Relaxed structures: P4/nmm BaHfN2(001) on C2/m Ga2O3(100)

2 cells of BaHfN2(001) on 2 of Ga2O3(100), with [1-10] along [001]; the film is strained by +4.3% and −0.4% in the plane and −1.6% along its normal. The learned potential PET-MAD placed the film on the substrate, for up to three pairs of terminations. DFT then relaxed up to 6 Å on each side of the interface, with the rest of the substrate held and the rest of the film rigid, and the same atoms of each slab alone.

The interface (12 Ba, 32 Ga, 12 Hf, 24 N and 48 O atoms), relaxed in r2SCAN+rVV10:
128
Lattice="0 5.807 0 -6.0793 0 0 0 0 60.48" pbc="T T F"
O -4.562 1.219 7.015
O -1.522 1.219 7.015
O -4.56 4.522 7.034
O -1.52 4.522 7.034
Ga -3.042 5.777 7.292
Ga -0.002 5.777 7.292
Ga -4.56 2.866 7.893
Ga -1.52 2.866 7.893
O -3.04 2.854 8.955
O 0 2.854 8.955
O -3.04 5.8 9.183
O 0 5.8 9.183
Ga -4.559 5.769 10.198
Ga -1.52 5.769 10.198
Ga -3.042 2.958 10.904
Ga -0.002 2.958 10.904
O -4.561 4.153 11.039
O -1.522 4.153 11.039
O -4.561 1.573 11.108
O -1.521 1.573 11.108
O -3.04 2.749 12.927
O 0 2.749 12.927
O -3.04 0.141 13.015
O 0 0.141 13.015
Ga -4.559 1.353 13.095
Ga -1.52 1.353 13.095
Ga -3.04 4.341 13.903
Ga 0 4.341 13.903
O -4.559 4.299 14.942
O -1.52 4.299 14.942
O -4.559 1.485 15.025
O -1.52 1.485 15.025
Ga -3.04 1.442 16.064
Ga 0 1.442 16.064
Ga -4.559 4.431 16.872
Ga -1.52 4.431 16.872
O -3.04 3.035 17.04
O 0 3.035 17.04
O -3.04 5.643 16.952
O 0 5.643 16.952
O -4.559 4.206 18.869
O -1.52 4.206 18.869
O -4.559 1.599 18.957
O -1.52 1.599 18.957
Ga -3.04 2.811 19.037
Ga 0 2.811 19.037
Ga -4.559 5.799 19.844
Ga -1.52 5.799 19.844
O -3.04 5.756 20.883
O 0 5.756 20.883
O -3.04 2.943 20.967
O 0 2.943 20.967
Ga -4.559 2.9 22.006
Ga -1.52 2.9 22.006
Ga -3.04 0.081 22.813
Ga 0 0.081 22.813
O -4.559 1.293 22.893
O -1.52 1.293 22.893
O -4.559 4.492 22.981
O -1.52 4.492 22.981
O -6.07 5.661 24.808
O -3.049 5.662 24.805
O -6.07 3.089 24.896
O -3.05 3.081 24.884
Ga -4.556 4.288 24.991
Ga -1.524 4.27 24.975
Ga -5.998 1.466 25.739
Ga -3.121 1.465 25.743
O -1.519 1.431 26.647
O -4.561 1.433 26.847
O -1.533 4.381 26.933
O -4.548 4.38 26.97
Ga -3.025 4.371 28.01
Ga -0.016 4.372 27.953
Ga -1.517 1.47 28.445
O -0.046 2.755 28.938
O -2.988 0.185 28.97
O -0.051 0.171 28.956
O -2.992 2.74 28.952
Ga -4.564 1.455 29.284
Ba -4.842 4.348 31.102
N -4.6 1.453 31.306
Ba -1.637 1.417 31.367
N -1.427 4.358 31.59
Hf -4.596 1.447 33.339
Hf -1.544 4.346 33.471
N -3.088 0.023 34.08
N 0 0.017 34.104
N -6.079 2.874 34.106
N -3.09 2.867 34.084
Hf -1.546 1.445 34.791
Hf -4.581 4.349 34.774
N -1.542 1.444 36.746
N -4.582 4.348 36.746
Ba -4.583 1.447 36.938
Ba -1.543 4.351 36.938
Ba -1.544 1.447 39.459
Ba -4.584 4.351 39.459
N -4.584 1.443 39.652
N -1.544 4.347 39.652
Hf -4.585 1.445 41.624
Hf -1.545 4.348 41.624
N -3.064 2.897 42.311
N -0.024 2.897 42.312
N -3.063 5.8 42.312
N -0.024 5.8 42.311
Hf -1.544 1.446 42.998
Hf -4.584 4.349 42.998
N -1.542 1.444 44.97
N -4.582 4.348 44.97
Ba -4.583 1.447 45.162
Ba -1.543 4.351 45.162
Ba -1.544 1.447 47.683
Ba -4.584 4.351 47.683
N -4.584 1.443 47.876
N -1.544 4.347 47.876
Hf -4.583 1.444 49.844
Hf -1.543 4.347 49.844
N -3.063 2.895 50.526
N -0.022 2.894 50.524
N -3.062 5.798 50.524
N -0.023 5.798 50.526
Hf -1.542 1.443 51.215
Hf -4.582 4.347 51.215
N -1.541 1.437 53.167
N -4.581 4.34 53.167
Ba -4.576 1.446 53.462
Ba -1.537 4.349 53.462

The strained slab of P4/nmm BaHfN2(001) alone (12 Ba, 12 Hf and 24 N atoms), relaxed in r2SCAN+rVV10:
48
Lattice="0 5.807 0 -6.0793 0 0 0 0 35.84" pbc="T T F"
Ba -1.781 1.445 6.814
Ba -4.824 4.348 6.814
N -4.533 1.447 7.077
N -1.491 4.351 7.077
Hf -4.611 1.447 9.03
Hf -1.571 4.351 9.03
N -3.077 0.001 9.719
N -3.077 2.893 9.719
N -0.037 2.904 9.718
N -0.037 5.797 9.719
Hf -1.556 1.448 10.404
Hf -4.596 4.351 10.404
N -1.55 1.447 12.37
N -4.59 4.351 12.37
Ba -4.591 1.45 12.562
Ba -1.551 4.354 12.562
Ba -1.552 1.45 15.082
Ba -4.592 4.353 15.082
N -4.592 1.446 15.275
N -1.552 4.349 15.275
Hf -4.593 1.448 17.247
Hf -1.553 4.351 17.247
N -3.071 2.9 17.934
N -0.031 2.9 17.935
N -3.071 5.803 17.935
N -0.032 5.803 17.934
Hf -1.552 1.449 18.621
Hf -4.591 4.352 18.621
N -1.55 1.447 20.593
N -4.59 4.351 20.593
Ba -4.591 1.45 20.785
Ba -1.551 4.354 20.785
Ba -1.552 1.45 23.306
Ba -4.592 4.353 23.306
N -4.592 1.446 23.499
N -1.552 4.349 23.499
Hf -4.591 1.447 25.467
Hf -1.551 4.35 25.467
N -3.071 2.897 26.149
N -0.03 2.897 26.147
N -3.07 5.801 26.147
N -0.031 5.801 26.149
Hf -1.55 1.446 26.838
Hf -4.589 4.35 26.838
N -1.549 1.44 28.79
N -4.589 4.343 28.79
Ba -4.584 1.449 29.085
Ba -1.544 4.352 29.085
